Relaxed crystal structures

HgGa2S2 (P-6m2), relaxed in r2SCAN+rVV10:
{"group": "P-6m2", "cell": {"a": 3.555, "c": 10.781}, "sites": [["Hg", "1a", 0, 0, 0], ["Ga", "2g", 0, 0, 0.387], ["S", "2h", "1/3", "2/3", 0.2861]]}

HgAl2S2 (P-6m2), relaxed in r2SCAN+rVV10:
{"group": "P-6m2", "cell": {"a": 3.54, "c": 10.964}, "sites": [["Hg", "1a", 0, 0, 0], ["Al", "2g", 0, 0, 0.3819], ["S", "2h", "1/3", "2/3", 0.2849]]}

HgTaHS2 (P-6m2), relaxed in r2SCAN+rVV10:
{"group": "P-6m2", "cell": {"a": 3.319, "c": 9.349}, "sites": [["Hg", "1a", 0, 0, 0], ["Ta", "1b", 0, 0, 0.5], ["H", "1f", "2/3", "1/3", 0.5], ["S", "2h", "1/3", "2/3", 0.3254]]}

HgNbHS2 (P-6m2), relaxed in r2SCAN+rVV10:
{"group": "P-6m2", "cell": {"a": 3.323, "c": 9.285}, "sites": [["Hg", "1a", 0, 0, 0], ["Nb", "1b", 0, 0, 0.5], ["H", "1f", "2/3", "1/3", 0.5], ["S", "2h", "1/3", "2/3", 0.3233]]}

HgNbHSe2 (P-6m2), relaxed in r2SCAN+rVV10:
{"group": "P-6m2", "cell": {"a": 3.413, "c": 9.588}, "sites": [["Hg", "1a", 0, 0, 0], ["Nb", "1b", 0, 0, 0.5], ["H", "1f", "2/3", "1/3", 0.5], ["Se", "2h", "1/3", "2/3", 0.3163]]}

HgNbHS2 (P-6m2), relaxed in r2SCAN+rVV10:
{"group": "P-6m2", "cell": {"a": 3.324, "c": 9.17}, "sites": [["Hg", "1e", "2/3", "1/3", 0], ["Nb", "1b", 0, 0, 0.5], ["H", "1f", "2/3", "1/3", 0.5], ["S", "2h", "1/3", "2/3", 0.3212]]}

HgTaHS2 (R3m), relaxed in r2SCAN+rVV10:
{"group": "R3m", "cell": {"a": 3.32, "c": 27.969}, "sites": [["Hg", "3a", 0, 0, 0.8322], ["Ta", "3a", 0, 0, -0.0003], ["H", "3a", 0, 0, 0.6662], ["S", "3a", 0, 0, 0.3913], ["S", "3a", 0, 0, 0.2746]]}

HgZrHSCl (P3m1), relaxed in r2SCAN+rVV10:
{"group": "P3m1", "cell": {"a": 3.483, "c": 9.459}, "sites": [["Hg", "1a", 0, 0, 0], ["Zr", "1a", 0, 0, 0.4812], ["H", "1c", "2/3", "1/3", 0.4915], ["S", "1b", "1/3", "2/3", 0.312], ["Cl", "1b", "1/3", "2/3", 0.6713]]}

Hg2TaNbH2S4 (P-6m2), relaxed in r2SCAN+rVV10:
{"group": "P-6m2", "cell": {"a": 3.321, "c": 18.635}, "sites": [["Hg", "2g", 0, 0, 0.251], ["Ta", "1a", 0, 0, 0], ["Nb", "1b", 0, 0, 0.5], ["H", "1e", "2/3", "1/3", 0], ["H", "1f", "2/3", "1/3", 0.5], ["S", "2h", "1/3", "2/3", 0.0876], ["S", "2h", "1/3", "2/3", 0.4119]]}

Hg2TaNbH2S4 (P-6m2), relaxed in r2SCAN+rVV10:
{"group": "P-6m2", "cell": {"a": 3.322, "c": 18.434}, "sites": [["Hg", "2i", "2/3", "1/3", 0.2513], ["Ta", "1a", 0, 0, 0], ["Nb", "1b", 0, 0, 0.5], ["H", "1e", "2/3", "1/3", 0], ["H", "1f", "2/3", "1/3", 0.5], ["S", "2h", "1/3", "2/3", 0.0885], ["S", "2h", "1/3", "2/3", 0.411]]}

Hg2TaNbH2S4 (P3m1), relaxed in r2SCAN+rVV10:
{"group": "P3m1", "cell": {"a": 3.325, "c": 18.234}, "sites": [["Hg", "1a", 0, 0, 0.596], ["Hg", "1c", "2/3", "1/3", 0.7464], ["Ta", "1a", 0, 0, 0.0007], ["Nb", "1b", "1/3", "2/3", 0.3474], ["H", "1c", "2/3", "1/3", 0.0003], ["H", "1a", 0, 0, 0.3477], ["S", "1b", "1/3", "2/3", 0.0898], ["S", "1b", "1/3", "2/3", 0.9112], ["S", "1c", "2/3", "1/3", 0.2577], ["S", "1c", "2/3", "1/3", 0.4374]]}
